Relaxed structures: amorphous SiO2/HfO2 with an oxide layer of 75% Be and 25% Tl

Each slab has the added oxide between SiO2 below and HfO2 above. Learned potentials melted, quenched and relaxed it. DFT then relaxed only its middle, for up to 12 steps.

A slab (Be6Hf24O103Si24Tl2), relaxed in r2SCAN:
159
Lattice="10.5 0 0 0 10.5 0 0 0 28" pbc="T T F"
O 4.412 6.795 5.305
O 7.144 5.593 5.406
O 6.762 8.245 5.444
O 9.366 8.758 5.453
O 7.743 0.365 5.638
O 1.712 7.989 5.635
O 1.966 5.513 5.84
Si 6.051 6.814 5.819
O 9.973 4.476 5.887
Si 2.872 6.86 6.025
Si 7.913 9.271 6.033
O 7.751 3.126 6.183
Si 8.308 4.665 6.209
O 5.55 1.588 6.314
Si 0.274 8.526 6.272
Si 7.18 1.645 6.513
Si 0.908 4.649 6.746
O 0.64 10.018 6.764
O 3.124 0.401 6.865
O 1.903 3.441 7.269
Si 4.538 0.977 7.432
O 5.881 6.712 7.431
O 10.245 7.582 7.472
O 8.402 5.485 7.607
O 3.268 7.054 7.603
Si 1.796 0.036 7.735
O 7.734 9.245 7.682
O 4.245 4.676 7.807
O 7.498 1.3 8.091
O 0.429 5.288 8.179
Si 4.544 6.226 8.189
Si 3.195 3.532 8.281
Si 9.655 6.299 8.257
O 5.365 10.351 8.282
O 4.045 2.17 8.39
O 1.057 1.199 8.629
Si 6.973 10.341 8.64
O 2.264 9.379 8.78
O 4.921 6.266 9.681
O 8.945 6.734 9.684
O 2.851 4.155 9.796
O 10.143 10.151 10.108
Si 0.812 0.807 10.203
O 7.415 10.113 10.153
Si 2.621 9.218 10.392
O 4.17 8.695 10.593
O 2.214 0.241 10.851
Si 4.863 7.245 10.937
Si 8.811 9.867 10.977
Si 8.097 7.012 11.098
O 0.267 1.979 11.152
O 6.459 7.385 11.215
Si 3.026 4.828 11.294
O 1.778 8.251 11.398
Tl 5.8 2.143 11.573
O 8.773 8.409 11.611
O 3.78 6.287 11.727
O 8.576 3.192 11.936
O 1.512 4.946 11.906
O 8.291 5.822 12.113
O 8.829 0.473 12.168
Si 9.551 1.978 12.246
O 3.819 3.786 12.225
Be 8.945 4.555 12.553
Si 1.662 8.272 13.053
Be 2.879 3.39 13.383
Si 1.058 5.226 13.473
O 0.627 9.412 13.483
O 1.151 6.838 13.643
O 10.078 4.563 13.681
O 3.176 8.518 13.694
O 10.001 1.905 13.801
O 2.964 1.965 13.765
Tl 5.947 5.245 13.863
O 5.67 1.95 14.086
O 5.833 9.1 14.178
O 2.146 4.382 14.368
Hf 9.618 10.328 14.484
Si 4.223 1.69 14.675
Be 9.431 3.208 14.651
O 7.778 3.442 14.722
Si 4.337 9.095 14.686
O 7.758 0.568 14.78
Be 7.044 1.974 14.962
Be 7.068 9.657 15.049
O 3.846 0.131 15.118
O 8.474 8.656 15.088
O 0.068 0.223 16.116
O 4.06 2.49 16.106
O 9.631 3.068 16.189
O 4.23 8.444 16.179
O 3.778 5.732 16.444
O 6.492 5.759 16.418
O 1.246 5.782 16.545
O 8.96 5.798 16.491
O 1.526 2.307 16.635
Hf 7.767 7.479 16.632
Hf 2.283 0.495 16.659
O 6.814 2.033 16.692
Hf 2.488 4.102 16.706
O 1.639 9.084 16.684
O 6.773 9.525 16.7
Hf 7.845 4.06 16.76
Hf 2.56 7.332 17.018
Be 7.452 0.546 17.425
O 3.929 0.413 17.847
Hf 10.32 2.297 17.895
O 9.22 7.837 17.91
Hf 10.376 9.482 17.94
O 8.975 0.549 18.006
Hf 5.171 2.24 17.975
Hf 5.119 5.708 17.983
Hf 10.33 5.743 18.004
Hf 5.194 9.212 18.015
O 3.909 3.916 18.18
O 6.414 4.002 18.39
O 9.121 3.987 18.38
O 1.175 4.068 18.395
O 3.94 7.473 18.44
O 6.482 7.49 18.365
O 1.187 0.545 18.47
O 1.155 7.426 18.517
O 6.34 0.508 18.576
O 0.025 2.265 20.109
O 5.271 2.267 20.133
O 0.024 5.764 20.109
O 5.271 5.766 20.132
O 0.024 9.265 20.109
O 5.27 9.265 20.133
O 2.553 2.259 20.318
O 7.798 2.268 20.316
O 2.552 5.761 20.315
O 7.798 5.765 20.317
O 2.553 9.261 20.318
O 7.796 9.266 20.319
Hf 1.439 0.51 20.597
Hf 6.683 0.517 20.614
Hf 1.439 4.01 20.594
Hf 6.683 4.016 20.615
Hf 1.438 7.511 20.594
Hf 6.683 7.515 20.614
Hf 4.019 2.26 21.716
Hf 9.275 2.265 21.697
Hf 4.018 5.76 21.714
Hf 9.275 5.764 21.696
Hf 4.019 9.26 21.716
Hf 9.274 9.264 21.696
O 0.066 0.515 22.064
O 2.87 0.51 22.137
O 5.314 0.514 22.088
O 8.127 0.518 22.131
O 0.069 4.012 22.065
O 2.871 4.01 22.132
O 5.314 4.014 22.09
O 8.129 4.017 22.133
O 0.068 7.515 22.063
O 2.871 7.509 22.132
O 5.314 7.511 22.089
O 8.129 7.515 22.131

A slab (Be6Hf24O103Si24Tl2), relaxed in r2SCAN:
159
Lattice="10.5 0 0 0 10.5 0 0 0 28" pbc="T T F"
O 4.008 6.889 5.395
O 0.987 2.714 5.533
O 1.86 5.415 5.522
O 1.375 8.033 5.579
O 0.278 0.039 5.726
O 5.607 4.732 5.766
O 6.736 7.254 5.78
O 9.162 8.438 5.933
Si 2.464 6.873 5.992
O 5.872 1.86 6.117
Si 5.41 6.345 6.09
Si 0.933 4.253 6.155
Si 0.179 8.973 6.232
O 9.908 4.815 6.261
Si 1.073 1.298 6.385
O 6.916 9.828 6.379
O 2.594 0.757 6.606
Si 6.163 3.413 6.583
O 7.766 3.491 6.601
Si 7.649 8.38 6.571
Si 6.219 0.589 7.113
Si 8.824 4.387 7.401
O 2.664 7.051 7.612
O 1.383 4.031 7.684
O 5.21 6.527 7.688
O 4.829 0.07 7.809
O 0.377 8.959 7.831
O 0.527 1.597 7.915
Si 3.307 0.58 8.061
O 5.564 3.476 8.084
O 8.032 5.595 8.081
O 7.292 1.156 8.226
O 7.77 8.082 8.181
Si 3.836 6.4 8.539
O 9.531 3.603 8.641
O 3.392 2.081 8.684
Si 0.557 3.048 8.663
O 3.46 4.846 8.662
Si 4.21 3.451 8.947
O 2.446 10.055 9.023
Si 7.744 6.81 9.152
Si 1.038 9.32 9.272
Si 7.665 1.199 9.83
O 3.914 7.195 9.898
O 1.143 3.122 10.144
O 6.438 6.586 10.104
O 8.839 7.254 10.243
O 0.948 7.97 10.164
O 0.41 10.437 10.203
O 9.106 1.506 10.505
O 6.839 2.442 10.473
O 0.126 5.551 10.495
O 7.177 10.295 10.484
O 4.489 3.296 10.594
Si 10.299 7.087 10.872
Si 5.168 7.224 10.913
Si 1.079 4.432 11.106
O 5.296 8.764 11.317
Si 10.107 0.569 11.418
O 2.524 5.023 11.366
Si 5.606 2.41 11.48
Si 6.242 9.975 11.775
O 5.315 0.852 11.896
O 4.78 6.351 12.211
O 9.421 9.893 12.231
O 0.513 1.408 12.483
O 0.416 3.978 12.519
O 10.113 7.284 12.5
Hf 3.874 4.396 12.633
O 5.589 3.299 12.82
O 2.236 7.523 13.047
O 6.97 9.539 13.147
O 2.675 2.849 13.2
Si 1.056 2.688 13.327
Be 3.722 6.99 13.357
Be 0.871 7.046 13.454
Hf 8.758 8.713 13.662
Tl 8.881 4.604 14.01
Be 2.632 8.607 14.059
O 3.619 5.553 14.218
O 4.144 8.297 14.216
Tl 3.914 0.758 14.446
O 0.535 2.838 14.825
O 0.476 6.61 14.839
O 7.924 7.054 14.869
O 1.873 9.585 14.9
O 9.543 9.703 15.059
Be 4.955 8.148 15.448
Be 4.431 5.551 15.462
O 5.478 6.672 15.689
Si 7.047 6.453 16.084
Hf 0.656 10.121 16.29
O 2.022 1.338 16.523
O 4.39 4.462 16.527
O 9.798 4.698 16.641
O 7.126 4.846 16.554
Hf 0.574 6.372 16.721
O 4.97 8.963 16.733
O 9.898 1.317 16.767
O 1.793 4.722 16.795
Hf 0.781 2.953 16.88
O 5.066 1.271 16.957
Hf 5.772 3.138 17.127
O 10.411 8.325 17.059
O 7.483 7.138 17.487
Be 5.737 10.162 17.525
O 2.349 6.894 17.679
O 7.378 10.128 17.831
O 2.269 9.83 17.982
O 7.463 2.871 18.13
Hf 3.249 1.137 18.157
Hf 8.63 4.674 18.192
Hf 3.253 4.876 18.214
Hf 3.668 8.317 18.238
Hf 8.648 1.176 18.269
Hf 8.82 8.41 18.257
O 2.266 2.943 18.429
O 9.932 3.117 18.688
O 9.774 6.455 18.676
O 4.766 3.284 18.751
O 4.583 6.501 18.774
O 4.744 10.128 18.822
O 9.864 10.123 18.797
O 3.478 1.315 20.383
O 8.728 1.318 20.372
O 3.478 4.814 20.383
O 8.732 4.82 20.369
O 3.474 8.322 20.383
O 8.728 8.329 20.369
O 0.76 1.319 20.574
O 6.006 1.316 20.577
O 0.76 4.816 20.571
O 6.006 4.819 20.569
O 0.757 8.321 20.576
O 6.004 8.319 20.57
Hf 4.892 3.067 20.863
Hf 10.145 3.067 20.854
Hf 4.891 6.568 20.864
Hf 10.147 6.568 20.852
Hf 4.889 10.068 20.866
Hf 10.143 10.071 20.856
Hf 2.229 1.316 21.969
Hf 7.483 1.317 21.959
Hf 2.228 4.814 21.967
Hf 7.482 4.819 21.953
Hf 2.227 8.318 21.969
Hf 7.481 8.319 21.955
O 3.526 3.064 22.339
O 8.776 3.07 22.325
O 3.526 6.566 22.339
O 8.779 6.571 22.322
O 3.525 10.067 22.344
O 8.777 10.071 22.332
O 1.081 3.068 22.39
O 6.337 3.072 22.384
O 1.084 6.565 22.385
O 6.337 6.57 22.383
O 1.082 10.069 22.39
O 6.335 10.066 22.388

A slab (Be6Hf24O103Si24Tl2), relaxed in r2SCAN:
159
Lattice="10.5 0 0 0 10.5 0 0 0 28" pbc="T T F"
O 7.545 0.778 5.234
O 10.329 0.141 5.35
O 1.851 8.677 5.462
O 4.796 1.503 5.578
O 2.276 0.732 5.728
O 6.737 3.185 5.746
O 2.401 5.958 5.68
Si 8.825 0.057 5.962
Si 6.364 1.635 5.991
O 4.416 7.71 5.963
O 8.548 8.969 5.957
Si 2.773 7.508 6.115
Si 1.202 10.078 6.055
O 2.776 3.269 6.238
O 6.147 5.694 6.158
Si 3.366 1.736 6.345
Si 2.027 4.667 6.648
O 0.393 4.509 6.694
Si 6.69 4.343 6.858
O 9.346 6.672 6.898
Si 5.548 6.995 6.919
Si 8.456 7.984 7.223
O 8.212 4.478 7.401
O 6.854 7.806 7.431
O 8.913 0.657 7.494
Si 9.656 5.201 7.509
O 6.475 1.238 7.573
O 0.888 9.844 7.646
O 2.497 7.604 7.715
O 3.584 1.217 7.86
O 5.593 3.934 8.001
O 2.55 5.073 8.136
O 4.798 6.534 8.28
O 9.142 8.653 8.528
Si 7.773 1.135 8.557
Si 3.217 6.475 8.626
Si 0.05 9.358 8.948
O 10.115 5.268 9.057
O 7.716 2.631 9.214
Si 3.918 1.324 9.442
Si 6.223 3.353 9.448
O 7.617 0.01 9.678
O 0.732 8.112 9.665
O 5.248 2.142 9.815
O 4.345 10.332 9.938
O 0.026 0.015 10.082
O 2.952 6.891 10.206
Tl 7.326 7.003 10.445
O 2.841 1.952 10.516
Be 1.226 7.048 10.535
O 6.216 4.448 10.583
Si 10.21 4.809 10.652
O 10.368 3.177 10.866
O 0.863 5.751 11.19
Si 7.804 0.042 11.287
O 5.056 6.213 11.523
Si 4.813 10.158 11.488
O 8.856 5.147 11.558
Si 3.808 7.181 11.613
Si 0.004 9.985 11.643
O 8.309 1.524 11.667
O 4.224 8.704 11.813
O 8.94 9.495 11.816
O 6.385 10.07 11.845
Si 9.735 2.225 12.038
Si 3.383 2.241 12.078
O 4.253 3.597 12.109
O 1.036 8.9 12.158
Si 5.428 4.715 12.274
O 4.235 0.854 12.397
O 0.179 0.924 12.451
O 6.824 4.119 12.91
O 2.832 7.013 12.908
Si 8.38 4.505 13.02
Be 2.016 8.411 13.205
O 2.301 2.26 13.257
O 9.366 3.211 13.265
O 4.984 5.505 13.804
Be 3.737 6.384 14.103
O 8.493 5.489 14.272
O 2.274 9.388 14.345
Hf 1.684 0.852 14.547
O 6.573 7.94 14.794
Tl 9.463 8.182 15.186
O 10.406 1.057 15.252
Hf 6.449 6.114 15.436
O 3.527 7.094 15.414
Be 8.882 4.846 15.775
Be 6.496 9.055 15.836
O 7.925 3.508 15.989
O 2.604 0.634 16.25
Hf 3.152 8.951 16.239
O 2.707 4.221 16.448
O 10.226 4.265 16.363
Hf 9.531 2.329 16.517
O 5.429 4.577 16.49
O 8.218 6.096 16.542
O 7.83 9.557 16.456
O 5.085 9.43 16.571
O 1.506 6.412 17.05
Hf 3.77 5.776 17.128
O 5.599 6.903 17.137
O 1.48 9.204 17.384
Hf 6.609 3.407 17.616
O 0.767 2.341 17.732
Hf 1.277 4.362 17.731
O 8.258 1.563 17.771
O 5.292 2.173 18.117
O 3.422 7.832 18.108
Hf 1.63 0.573 18.18
O 9.754 8.07 18.184
Hf 8.386 9.903 18.3
Hf 5.35 8.527 18.436
Hf 8.462 6.454 18.476
Hf 1.167 7.494 18.583
O 7.238 8.001 18.717
O 7.038 4.983 18.847
O 10.294 0.053 18.891
O 3.507 0.198 18.9
Be 5.019 0.965 18.936
O 2.963 5.23 18.88
O 10.351 5.61 18.912
O 6.383 10.38 18.903
O 1.511 3.78 20.536
O 5.012 3.779 20.533
O 8.515 3.781 20.531
O 1.504 9.031 20.529
O 5.013 9.03 20.529
O 8.524 9.031 20.529
O 1.512 1.058 20.723
O 5.013 1.055 20.724
O 8.515 1.058 20.72
O 1.51 6.306 20.725
O 5.011 6.304 20.725
O 8.512 6.307 20.72
Hf 3.259 5.19 21.018
Hf 6.762 5.191 21.015
Hf 10.26 5.189 21.016
Hf 3.26 10.444 21.012
Hf 6.765 10.443 21.01
Hf 10.263 10.439 21.014
Hf 1.511 2.524 22.118
Hf 5.013 2.527 22.115
Hf 8.515 2.525 22.114
Hf 1.509 7.778 22.113
Hf 5.012 7.777 22.112
Hf 8.514 7.777 22.111
O 3.262 1.378 22.539
O 6.764 1.378 22.538
O 10.262 1.374 22.541
O 3.262 3.82 22.491
O 6.764 3.819 22.486
O 10.258 3.817 22.49
O 3.26 6.631 22.54
O 6.762 6.629 22.539
O 10.259 6.625 22.541
O 3.258 9.07 22.48
O 6.765 9.07 22.48
O 10.263 9.069 22.491

A slab (Be6Hf24O103Si24Tl2), relaxed in r2SCAN:
159
Lattice="10.5 0 0 0 10.5 0 0 0 28" pbc="T T F"
O 6.318 6.711 5.337
O 3.939 5.173 5.36
O 8.316 8.392 5.516
O 1.421 1.264 5.591
O 9.181 1.003 5.657
O 1.202 4.577 5.656
O 3.978 0.631 5.792
O 5.67 9.144 5.824
O 0.269 9.429 5.792
O 8.992 4.563 5.854
O 10.44 6.802 5.863
O 6.534 1.057 6.016
Si 5.37 5.598 6.029
Si 6.825 8.054 6.099
Si 0.126 0.5 6.175
O 6.305 4.277 6.185
Si 2.709 4.539 6.248
Si 9.786 8.22 6.222
Si 10.389 5.257 6.336
Si 5.329 0.082 6.466
Si 2.78 1.459 6.46
O 3.137 3.019 6.545
Si 7.97 1.132 6.739
Si 7.769 4.099 6.844
O 8.038 2.604 7.374
O 4.993 6.322 7.43
O 2.613 5.385 7.632
O 7.034 8.044 7.727
O 0.086 0.824 7.787
O 9.595 8.329 7.838
O 8.042 10.459 7.851
O 2.591 0.856 7.961
O 10.423 5.112 7.971
O 5.168 0.045 8.089
O 7.86 4.992 8.193
Si 8.206 8.943 8.416
Si 3.793 6.082 8.473
Si 1.27 0.757 8.888
Si 9.235 4.966 9.063
O 3.493 7.384 9.409
O 4.309 4.865 9.463
O 1.146 9.754 9.461
Si 4.945 0.6 9.614
O 4.295 2.094 9.694
O 9.361 3.551 9.859
O 7.784 8.905 9.937
O 1.286 1.868 10.019
O 9.354 6.109 10.18
O 4.068 9.883 10.311
O 6.292 0.715 10.53
Si 4.213 3.579 10.464
Si 3.635 8.366 10.697
Si 0.805 9.339 10.965
O 2.701 3.691 11.119
O 9.949 8.523 11.123
Si 9.262 3.244 11.445
Si 8.366 8.67 11.4
Si 1.667 2.497 11.481
O 2.165 8.523 11.481
O 5.326 3.615 11.601
O 8.318 1.981 11.712
Si 9.122 6.109 11.798
O 4.657 7.721 11.84
O 0.657 0.125 11.883
Si 7.145 0.893 11.882
O 7.925 7.229 12.012
O 0.248 3.049 12.069
O 8.573 4.582 12.124
O 7.861 9.941 12.255
O 2.47 1.655 12.657
O 10.311 6.431 12.738
Tl 6.226 4.917 13.144
O 6.306 1.142 13.257
Hf 2.049 10.264 13.318
Si 4.729 8.174 13.422
O 3.857 9.514 13.476
Be 0.563 7.391 13.625
O 0.452 8.949 13.897
O 6.203 8.515 14.131
Tl 4.071 2.724 14.267
O 1.584 6.704 14.463
O 4.287 7.043 14.518
Hf 6.59 10.47 14.82
O 8.598 0.235 15.057
O 1.798 0.196 15.185
Be 1.29 5.458 15.26
Be 2.853 6.877 15.316
O 8.357 3.456 15.386
Hf 10.355 10.019 15.496
O 4.779 0.324 15.622
O 8.095 6.484 15.721
Be 8.837 4.918 15.811
Hf 6.133 6.909 15.758
O 2.753 5.246 15.856
O 0.011 4.994 15.974
O 5.438 5.134 16.518
O 2.553 8.021 16.528
O 6.902 0.923 16.688
O 10.427 1.224 16.742
Hf 8.522 2.205 16.798
O 10.092 8.689 16.848
Hf 3.452 9.844 16.771
O 5.396 8.355 16.88
O 3.238 1.448 17.312
Be 8.406 6.519 17.44
O 8.473 4.855 17.482
Hf 3.338 4.983 17.688
Hf 5.315 1.486 17.892
Hf 0.097 4.8 17.949
O 1.829 3.566 17.973
O 6.991 6.811 18.044
Hf 1.044 8.034 17.992
Hf 1.368 1.583 18.085
O 7.039 2.814 18.159
Hf 6.495 4.736 18.174
O 1.742 6.141 18.205
O 1.728 9.987 18.16
Be 5.666 7.68 18.325
O 9.77 6.711 18.444
O 9.842 2.927 18.481
O 4.582 3.4 18.453
O 4.59 10.203 18.511
O 4.507 6.493 18.563
O 0.483 1.333 20.108
O 5.733 1.334 20.11
O 0.483 4.842 20.106
O 5.733 4.839 20.109
O 0.485 8.34 20.107
O 5.734 8.34 20.109
O 3.206 1.343 20.303
O 8.455 1.344 20.303
O 3.206 4.842 20.304
O 8.455 4.843 20.302
O 3.206 8.342 20.302
O 8.457 8.341 20.303
Hf 4.32 3.093 20.596
Hf 9.569 3.094 20.592
Hf 4.321 6.594 20.593
Hf 9.572 6.593 20.59
Hf 4.322 10.092 20.593
Hf 9.572 10.093 20.591
Hf 1.735 1.34 21.692
Hf 6.986 1.34 21.694
Hf 1.735 4.841 21.692
Hf 6.986 4.842 21.694
Hf 1.735 8.341 21.692
Hf 6.987 8.341 21.693
O 0.443 3.094 22.062
O 2.883 3.091 22.12
O 5.693 3.091 22.067
O 8.134 3.093 22.119
O 0.442 6.594 22.064
O 2.883 6.591 22.117
O 5.693 6.595 22.065
O 8.135 6.59 22.118
O 0.442 10.092 22.064
O 2.883 10.092 22.116
O 5.693 10.093 22.065
O 8.134 10.091 22.116

A slab (Be6Hf24O103Si24Tl2), relaxed in r2SCAN:
159
Lattice="10.5 0 0 0 10.5 0 0 0 28" pbc="T T F"
O 1.486 5.811 5.203
O 1.448 0.438 5.496
O 2.027 2.975 5.458
O 0.643 8.482 5.559
O 9.312 0.175 5.877
O 3.98 1.221 5.874
Si 1.259 4.335 5.916
O 6.756 0.891 6.039
O 10.128 4.132 5.955
Si 1.515 7.2 6.112
O 5.111 9.277 6.12
Si 0.287 9.986 6.118
Si 2.407 1.551 6.192
O 3.102 7.544 6.325
Si 5.26 0.381 6.445
Si 8.188 0.898 6.851
Si 4.492 8.036 7.003
O 7.865 5.227 7.132
O 8.543 2.497 7.178
Si 9.067 4.085 7.211
O 5.612 6.841 7.199
O 1.867 4.511 7.419
O 0.76 6.857 7.518
O 0.387 9.993 7.742
O 2.063 1.444 7.822
O 5.217 0.581 8.045
Si 6.961 6.324 7.998
O 8.077 10.421 8.197
Si 0.943 5.465 8.339
O 7.754 7.709 8.43
O 10.018 4.666 8.462
O 4.125 8.691 8.46
Si 0.948 0.635 8.743
O 10.2 1.627 9.206
Si 7.764 9.156 9.151
Si 4.861 9.972 9.153
O 6.631 5.51 9.354
O 6.271 9.397 9.733
O 8.098 3.253 9.773
O 1.464 5.823 9.806
O 1.586 0.31 10.192
Si 9.259 2.259 10.378
Si 6.932 4.262 10.364
O 8.819 9.068 10.357
O 4.022 10.278 10.44
O 5.452 3.594 10.516
Si 2.854 0.573 11.17
O 8.461 1.149 11.22
O 3.357 2.119 11.345
Si 1.097 6.094 11.351
O 10.235 2.962 11.502
O 5.818 1.279 11.567
Si 4.887 2.604 11.669
O 7.459 4.756 11.783
O 9.976 5.589 11.767
Tl 5.297 7.149 11.833
O 1.357 7.535 11.864
Si 8.496 8.758 11.941
Be 8.399 5.911 11.971
O 7.865 7.288 12.038
Si 7.223 0.835 12.231
O 1.651 4.765 12.167
Si 0.151 4.183 12.448
O 7.29 9.742 12.433
O 2.639 10.434 12.622
O 9.794 8.983 12.824
Be 0.658 8.354 12.975
O 5.115 3.268 13.144
O 7.349 1.635 13.606
O 4.144 8.557 13.913
Si 2.814 9.487 13.934
O 10.34 4.062 14.005
Be 6.283 2.608 14.058
O 1.467 8.703 14.208
Tl 9.943 0.704 14.473
O 5.252 6.367 14.683
Hf 4.553 4.476 15.014
O 8.244 5.468 15.089
O 3.126 2.753 15.17
Si 5.067 7.924 15.167
Si 9.31 4.29 15.286
O 2.612 5.217 15.31
O 6.32 8.944 15.274
O 2.989 10.432 15.259
O 6.038 3.097 15.465
O 8.82 2.808 15.618
Be 3.229 1.377 15.777
Be 2.214 3.802 15.779
O 4.107 7.958 16.576
O 9.995 4.798 16.694
O 6.053 0.689 16.81
O 8.652 0.543 16.94
O 9.079 7.935 16.921
Hf 7.361 2.304 16.957
O 4.474 4.805 16.984
Hf 7.328 9.4 16.988
Hf 8.023 6.074 17.096
O 6.582 7.419 17.144
O 1.552 7.67 17.17
Hf 2.549 9.436 17.157
O 3.126 1.094 17.308
O 1.903 3.831 17.305
Hf 2.528 5.882 17.331
O 7.171 4.299 17.485
O 0.808 9.859 17.994
Be 2.421 2.414 18.123
Hf 10.34 7.778 18.448
Hf 4.914 0.827 18.507
Hf 0.062 4.075 18.538
Hf 9.943 0.737 18.551
O 0.938 2.167 18.65
Hf 5.198 7.628 18.614
O 6.132 9.495 18.632
O 6.194 2.366 18.717
Hf 5.454 4.314 18.671
O 1.023 5.853 18.724
O 8.934 2.59 18.791
O 9.042 6.09 18.882
O 3.59 9.451 18.866
O 3.679 6.187 18.959
O 8.967 9.455 19.048
O 3.684 2.644 19.052
O 6.256 6.043 19.176
O 4.817 0.774 20.646
O 10.064 0.784 20.634
O 4.821 4.277 20.644
O 10.065 4.281 20.638
O 4.821 7.769 20.649
O 10.068 7.778 20.639
O 2.29 0.769 20.83
O 7.536 0.784 20.838
O 2.29 4.269 20.832
O 7.538 4.286 20.843
O 2.294 7.768 20.837
O 7.539 7.781 20.841
Hf 3.406 2.521 21.123
Hf 8.652 2.533 21.123
Hf 3.408 6.017 21.127
Hf 8.654 6.033 21.127
Hf 3.407 9.52 21.128
Hf 8.651 9.533 21.121
Hf 0.817 0.772 22.218
Hf 6.068 0.779 22.232
Hf 0.818 4.269 22.221
Hf 6.067 4.279 22.234
Hf 0.819 7.77 22.223
Hf 6.069 7.777 22.236
O 1.966 2.518 22.645
O 4.774 2.529 22.601
O 10.024 2.529 22.594
O 1.963 6.016 22.646
O 4.771 6.021 22.609
O 10.022 6.027 22.6
O 1.962 9.519 22.646
O 4.771 9.526 22.607
O 10.021 9.533 22.592
O 7.217 2.53 22.654
O 7.216 6.033 22.66
O 7.213 9.53 22.651

A slab (Be6Hf24O103Si24Tl2), relaxed in r2SCAN:
159
Lattice="10.5 0 0 0 10.5 0 0 0 28" pbc="T T F"
O 3.78 10.468 5.186
O 1.109 0.936 5.264
O 6.567 9.819 5.444
O 9.047 0.356 5.475
O 8.426 7.992 5.603
Si 2.573 0.771 5.945
Si 8.095 9.594 5.976
Si 10.237 1.318 6.099
O 10.096 2.97 6.109
O 6.473 6.124 6.101
Si 5.128 10.182 6.11
O 3.135 2.263 6.284
O 8.878 5.301 6.348
Si 7.968 6.648 6.458
O 5.051 3.951 6.629
O 5.435 1.147 6.792
O 4.681 8.892 6.995
Si 4.541 2.48 7.08
Si 9.962 4.317 7.072
Si 5.628 5.337 7.252
O 0.673 5.413 7.351
O 2.347 10.496 7.381
O 8.275 9.634 7.589
O 10.433 0.871 7.654
O 2.32 7.533 7.77
O 4.578 6.407 7.86
O 7.896 7.128 8.027
Si 3.906 7.888 8.008
Si 0.96 6.769 8.245
O 10.276 7.886 8.233
Si 1.273 0.52 8.485
O 9.624 3.639 8.518
O 6.603 4.826 8.45
Si 8.754 8.41 8.541
O 4.354 2.448 8.686
O 1.83 1.886 9.153
O 2.804 4.348 9.525
O 3.905 8.249 9.601
Si 3.098 2.757 9.659
O 0.937 9.972 9.655
O 1.11 6.472 9.791
Si 6.954 4.504 10.03
Si 9.785 3.904 10.138
O 8.425 8.683 10.057
O 6.981 2.875 10.426
O 8.531 4.916 10.409
Si 1.942 5.302 10.498
O 9.55 2.442 10.793
O 0.658 4.371 10.937
O 5.954 5.23 11.028
Si 3.44 7.786 11.098
O 7.894 0.476 11.203
O 3.32 2.458 11.229
Si 8.074 2.068 11.33
Si 1.036 9.78 11.257
O 2.996 6.198 11.382
Si 8.448 9.489 11.435
O 2.107 8.611 11.572
O 10.04 9.479 11.888
O 1.552 0.628 11.969
O 4.73 8.142 11.979
Si 2.921 1.412 12.416
O 7.43 8.755 12.444
Be 5.947 5.264 12.524
O 4.136 0.465 12.729
O 8.024 2.503 12.903
Si 5.984 8.202 12.985
O 6.244 6.62 13.336
Be 6.558 2.688 13.585
O 6.219 4.194 13.62
O 2.418 2.235 13.768
Be 4.947 0.322 14.041
O 6.207 1.325 14.227
O 5.554 9.163 14.233
Be 8.723 2.412 14.371
Tl 0.751 5.228 14.571
Tl 0.513 9.947 14.609
Hf 7.394 5.588 14.805
O 9.112 6.574 14.923
Be 7.267 0.568 15.033
O 8.788 0.966 14.983
O 8.663 3.764 15.12
O 3.932 0.736 15.298
Si 2.958 2.084 15.296
Be 6.16 8.789 15.679
O 3.4 3.557 15.809
O 6.934 7.426 15.804
O 7.126 9.973 16.204
O 1.972 1.499 16.49
O 1.892 6.122 16.737
O 7.22 5.152 16.762
Hf 8.8 7.269 16.856
O 4.871 8.893 16.909
O 9.809 9.074 16.908
O 7.432 2.085 17.006
O 2.28 8.99 16.956
O 10.005 2.086 17.08
Hf 8.755 0.439 17.182
O 4.446 5.362 17.227
O 9.81 5.498 17.167
Hf 3.551 0.13 17.277
Hf 8.73 3.724 17.295
Hf 3.39 7.259 17.415
O 4.447 2.161 17.471
Si 3.795 3.773 17.465
O 2.286 3.766 18.218
Hf 1.001 2.036 18.418
Hf 0.895 5.607 18.43
O 7.4 7.356 18.399
Hf 6.182 2.043 18.548
Hf 6.154 5.541 18.479
Hf 0.864 9.045 18.486
Hf 6.226 9.037 18.517
O 7.412 0.197 18.727
O 2.139 0.323 18.736
O 4.873 0.159 18.908
O 10.124 0.273 18.878
O 7.365 3.821 18.855
O 10.25 3.77 18.941
O 10.144 7.342 18.85
O 4.838 3.858 18.968
O 2.177 7.312 18.951
O 4.894 7.291 18.955
O 0.778 2.037 20.6
O 6.031 2.037 20.606
O 0.781 5.533 20.599
O 6.03 5.538 20.607
O 0.78 9.034 20.6
O 6.033 9.034 20.605
O 3.505 2.04 20.802
O 8.751 2.038 20.794
O 3.503 5.54 20.801
O 8.753 5.541 20.793
O 3.503 9.041 20.802
O 8.755 9.038 20.794
Hf 4.619 0.29 21.093
Hf 9.868 0.29 21.082
Hf 4.619 3.791 21.091
Hf 9.867 3.789 21.08
Hf 4.617 7.292 21.093
Hf 9.869 7.289 21.081
Hf 2.032 2.038 22.186
Hf 7.285 2.037 22.188
Hf 2.031 5.537 22.187
Hf 7.286 5.539 22.188
Hf 2.03 9.038 22.188
Hf 7.287 9.035 22.188
O 0.739 0.288 22.555
O 3.179 0.289 22.617
O 5.993 0.288 22.563
O 8.434 0.287 22.61
O 0.738 3.789 22.555
O 3.179 3.789 22.614
O 5.991 3.791 22.563
O 8.432 3.789 22.607
O 0.737 7.289 22.555
O 3.177 7.289 22.615
O 5.991 7.293 22.562
O 8.434 7.287 22.611
